Relaxed structures: Hf2TaSi2

The outermost plane of Hf on both faces of a (100) film of Hf2TaSi2 was replaced by Ti, Zr or Nb. The film has 20 atoms in its cell. They relaxed, at the in-plane lattice that an earlier step gave it.

A (100) film of Hf2TaSi2, about 14 Å thick (on the ordered crystal's own axes), relaxed in PBEsol:
20
Lattice="6.776 0 0 0 3.6591 0 0 0 25.5314" pbc="T T F"
Hf 4.677 0 6.626
Si 2.54 1.83 6.745
Ta 0.016 1.83 7.701
Si 4.219 1.83 8.509
Hf 2.194 0 8.853
Hf 5.568 0 9.877
Si 0.834 1.83 10.208
Ta 3.376 1.83 11.068
Si 5.905 1.83 11.924
Hf 1.163 0 12.252
Hf 4.551 0 13.28
Si 2.517 1.83 13.607
Ta 6.764 1.83 14.463
Si 4.222 1.83 15.324
Hf 2.18 0 15.654
Hf 5.583 0 16.679
Si 0.831 1.83 17.023
Ta 3.404 1.83 17.83
Si 5.928 1.83 18.787
Hf 1.289 0 18.905

A (100) film of Hf2TaSi2, about 14 Å thick (on the ordered crystal's own axes), with Ti for the outermost Hf, spin-polarized, relaxed in PBEsol:
20
Lattice="6.776 0 0 0 3.6591 0 0 0 25.2797" pbc="T T F"
Si 2.597 1.83 6.623
Ti 4.639 0 6.66
Ta 0 1.83 7.576
Si 4.228 1.83 8.387
Hf 2.192 0 8.716
Hf 5.567 0 9.755
Si 0.832 1.83 10.078
Ta 3.372 1.83 10.947
Si 5.902 1.83 11.799
Hf 1.162 0 12.124
Hf 4.55 0 13.155
Si 2.514 1.83 13.481
Ta 6.76 1.83 14.333
Si 4.22 1.83 15.202
Hf 2.179 0 15.525
Hf 5.58 0 16.564
Si 0.84 1.83 16.893
Ta 3.388 1.83 17.703
Ti 1.251 0 18.62
Si 5.985 1.83 18.657

A (100) film of Hf2TaSi2, about 14 Å thick (on the ordered crystal's own axes), with Zr for the outermost Hf, relaxed in PBEsol:
20
Lattice="6.776 0 0 0 3.6591 0 0 0 25.2797" pbc="T T F"
Zr 4.677 0 6.47
Si 2.532 1.83 6.613
Ta 0.022 1.83 7.587
Si 4.22 1.83 8.373
Hf 2.191 0 8.725
Hf 5.566 0 9.753
Si 0.835 1.83 10.086
Ta 3.378 1.83 10.939
Si 5.906 1.83 11.801
Hf 1.164 0 12.127
Hf 4.552 0 13.153
Si 2.518 1.83 13.479
Ta 6.766 1.83 14.341
Si 4.223 1.83 15.194
Hf 2.178 0 15.527
Hf 5.579 0 16.555
Si 0.832 1.83 16.907
Ta 3.41 1.83 17.692
Si 5.92 1.83 18.666
Zr 1.289 0 18.81

A (100) film of Hf2TaSi2, about 14 Å thick (on the ordered crystal's own axes), with Nb for the outermost Hf, relaxed in PBEsol:
20
Lattice="6.776 0 0 0 3.6591 0 0 0 25.2797" pbc="T T F"
Si 2.614 1.83 6.595
Nb 4.693 0 6.675
Ta 6.749 1.83 7.552
Si 4.214 1.83 8.419
Hf 2.193 0 8.709
Hf 5.556 0 9.773
Si 0.822 1.83 10.067
Ta 3.368 1.83 10.942
Si 5.899 1.83 11.803
Hf 1.162 0 12.115
Hf 4.55 0 13.165
Si 2.511 1.83 13.477
Ta 6.756 1.83 14.337
Si 4.21 1.83 15.213
Hf 2.168 0 15.507
Hf 5.581 0 16.571
Si 0.826 1.83 16.861
Ta 3.361 1.83 17.727
Nb 1.305 0 18.605
Si 6.002 1.83 18.685
